Relaxed structures: Pnma NiGe(001) on P213 CoSi(110)

3 cells of NiGe(001) on 2 of CoSi(110), with [1-10] along [1-10]; the film is strained by +4.3% and −4.9% in the plane and +1.0% along its normal. The learned potential PET-MAD placed the film on the substrate, for up to three pairs of terminations. DFT then relaxed up to 6 Å on each side of the interface, with the rest of the substrate held and the rest of the film rigid, and the same atoms of each slab alone.

The interface (32 Co, 24 Ge, 24 Ni and 32 Si atoms), relaxed in r2SCAN+rVV10:
112
Lattice="0 6.1884 0 -8.7518 0 0 0 0 38.4" pbc="T T F"
Si -6.101 6.063 7.605
Si -1.725 6.063 7.605
Si -7.012 3.649 8.163
Si -2.636 3.649 8.163
Co -8.267 5.526 8.179
Co -3.891 5.526 8.179
Co -4.862 3.165 8.822
Co -0.487 3.165 8.822
Co -7.006 1.526 8.993
Co -2.63 1.526 8.993
Si -4.778 1.011 9.498
Si -0.402 1.011 9.498
Co -6.1 5.308 9.74
Co -1.724 5.308 9.74
Si -8.342 4.651 10.251
Si -3.966 4.651 10.251
Si -6.157 3.07 10.615
Si -1.781 3.07 10.615
Si -6.975 0.593 11.187
Si -2.599 0.593 11.187
Co -8.286 2.43 11.211
Co -3.91 2.43 11.211
Co -4.842 0.003 11.86
Co -0.467 0.003 11.86
Co -7.025 4.641 12.107
Co -2.65 4.641 12.107
Co -6.1 2.203 12.746
Co -1.725 2.203 12.746
Si -4.786 4.063 12.733
Si -0.41 4.063 12.733
Si -8.342 1.547 13.31
Si -3.966 1.547 13.31
Si -6.154 0 13.698
Si -1.778 0 13.698
Si -6.972 3.669 14.29
Si -2.61 3.669 14.296
Co -8.295 5.544 14.269
Co -3.918 5.541 14.292
Co -4.822 3.096 14.941
Co -0.467 3.087 14.911
Co -7.017 1.541 15.18
Co -2.662 1.541 15.194
Si -0.425 0.95 15.803
Co -6.09 5.29 15.822
Co -1.76 5.29 15.84
Si -4.77 0.984 15.876
Si -8.352 4.64 16.358
Si -3.97 4.65 16.439
Si -6.141 3.079 16.782
Si -1.787 3.067 16.788
Co -8.29 2.404 17.291
Si -6.954 0.559 17.415
Si -2.62 0.585 17.46
Co -3.902 2.475 17.511
Co -4.84 0.045 18.026
Co -0.47 6.134 17.994
Co -7.075 4.612 18.188
Co -2.668 4.61 18.293
Si -0.386 4.014 18.803
Co -1.539 2.124 18.891
Co -6.169 2.278 18.884
Si -4.954 4.23 18.942
Si -8.237 1.34 19.439
Si -3.124 3.101 19.937
Ge -4.823 0.99 20.197
Ge -1.518 5.941 20.212
Ge -7.224 3.844 20.493
Ni -3.744 5.249 20.817
Ni -0.93 3.523 21.04
Ni -6.951 1.544 21.228
Ni -5.026 3.154 21.24
Ni -2.664 1.452 21.397
Ni -8.288 5.617 21.654
Ge -5.926 5.61 22.177
Ge -0.285 1.61 22.306
Ge -2.949 3.674 22.422
Ge -3.285 0.154 23.257
Ge -6.18 2.319 23.328
Ge -0.393 4.29 23.344
Ni -3.916 2.354 24.049
Ni -0.985 0.312 24.08
Ni -6.862 4.511 24.091
Ni -5.328 0.316 24.488
Ni -8.288 2.418 24.557
Ni -2.487 4.483 24.586
Ge -7.671 0.185 25.241
Ge -4.812 4.257 25.237
Ge -1.857 2.194 25.253
Ge -4.495 1.623 26.312
Ge -7.413 3.686 26.312
Ge -1.578 5.749 26.312
Ni -6.816 1.438 26.968
Ni -0.981 3.501 26.968
Ni -3.898 5.564 26.968
Ni -2.452 1.421 27.531
Ni -5.369 3.484 27.531
Ni -8.287 5.547 27.531
Ge -0.141 1.596 28.11
Ge -3.058 3.659 28.11
Ge -5.976 5.722 28.11
Ge -3.351 0.154 29.296
Ge -6.268 2.217 29.296
Ge -0.434 4.28 29.296
Ni -1.051 0.314 29.843
Ni -3.968 2.377 29.843
Ni -6.885 4.439 29.843
Ni -5.453 0.276 30.314
Ni -8.37 2.339 30.314
Ni -2.535 4.402 30.314
Ge -7.727 0.158 30.877
Ge -1.893 2.221 30.877
Ge -4.81 4.284 30.877

The strained slab of Pnma NiGe(001) alone (24 Ge and 24 Ni atoms), relaxed in r2SCAN+rVV10:
48
Lattice="0 6.1884 0 -8.7518 0 0 0 0 24" pbc="T T F"
Ge -4.479 1.628 6.812
Ge -7.393 3.694 6.815
Ge -1.559 5.757 6.814
Ni -6.766 1.482 7.471
Ni -0.929 3.545 7.47
Ni -3.846 5.606 7.47
Ni -2.431 1.43 7.944
Ni -5.345 3.491 7.944
Ni -8.264 5.556 7.945
Ge -0.116 1.604 8.456
Ge -3.031 3.667 8.457
Ge -5.949 5.729 8.455
Ge -3.311 0.152 9.652
Ge -6.228 2.215 9.653
Ge -0.394 4.278 9.653
Ni -0.989 0.338 10.259
Ni -3.906 2.4 10.258
Ni -6.823 4.463 10.258
Ni -5.381 0.321 10.805
Ni -8.298 2.384 10.805
Ni -2.464 4.447 10.805
Ge -7.706 0.123 11.467
Ge -1.871 2.186 11.468
Ge -4.789 4.249 11.468
Ge -4.491 1.601 12.533
Ge -7.408 3.663 12.533
Ge -1.574 5.726 12.533
Ni -6.811 1.416 13.188
Ni -0.977 3.478 13.188
Ni -3.894 5.541 13.188
Ni -2.448 1.398 13.752
Ni -5.365 3.461 13.752
Ni -8.282 5.524 13.752
Ge -0.137 1.573 14.331
Ge -3.054 3.636 14.331
Ge -5.971 5.699 14.331
Ge -3.347 0.131 15.517
Ge -6.264 2.194 15.517
Ge -0.429 4.257 15.517
Ni -1.046 0.291 16.064
Ni -3.964 2.353 16.064
Ni -6.881 4.416 16.064
Ni -5.448 0.253 16.535
Ni -8.366 2.316 16.535
Ni -2.531 4.379 16.535
Ge -7.723 0.135 17.098
Ge -1.889 2.198 17.098
Ge -4.806 4.261 17.098
